Relaxed crystal structures

C4H6O3 (P21/c), relaxed in r2SCAN+rVV10:
{"group": "P2_1/c", "cell": {"a": 5.952, "b": 11.22, "c": 7.704, "beta": 126.14}, "sites": [["C", "4e", 0.0758, 0.2123, 0.3257], ["C", "4e", 0.1178, 0.0938, 0.2585], ["C", "4e", 0.2312, 0.7367, 0.3094], ["C", "4e", 0.291, 0.5274, 0.2664], ["H", "4e", 0.0574, 0.0952, 0.0942], ["H", "4e", 0.1625, 0.2101, 0.4962], ["H", "4e", 0.1819, 0.2176, 0.8015], ["H", "4e", 0.2873, 0.6838, 0.7621], ["H", "4e", 0.3297, 0.0608, 0.3643], ["H", "4e", 0.3203, 0.7424, 0.4801], ["O", "4e", 0.0511, 0.5022, 0.2349], ["O", "4e", 0.3741, 0.6397, 0.2852], ["O", "4e", 0.432, 0.0532, 0.7724]]}

PbC2O4 (C2/c), relaxed in r2SCAN+rVV10:
{"group": "C2/c", "cell": {"a": 10.445, "b": 5.319, "c": 7.74, "beta": 122.8}, "sites": [["Pb", "4e", 0, 0.1746, 0.25], ["C", "8f", 0.195, 0.3112, 0.0256], ["O", "8f", 0.072, 0.1971, 0.9664], ["O", "8f", 0.2332, 0.516, 0.1195]]}

PbC2O4 (P-1), relaxed in r2SCAN+rVV10:
{"group": "P-1", "cell": {"a": 5.427, "b": 5.558, "c": 7.773, "alpha": 98.79, "beta": 116.07, "gamma": 112.64}, "sites": [["Pb", "2i", -0.0126, 0.1692, 0.2574], ["C", "2i", 0.3995, 0.4987, 0.0476], ["C", "2i", 0.6291, 0.1279, 0.5041], ["O", "2i", 0.2031, 0.258, 1.0219], ["O", "2i", 0.905, 0.1631, 0.5881], ["O", "2i", 0.4429, 0.7289, 0.1403], ["O", "2i", 0.5504, 0.2871, 0.425]]}
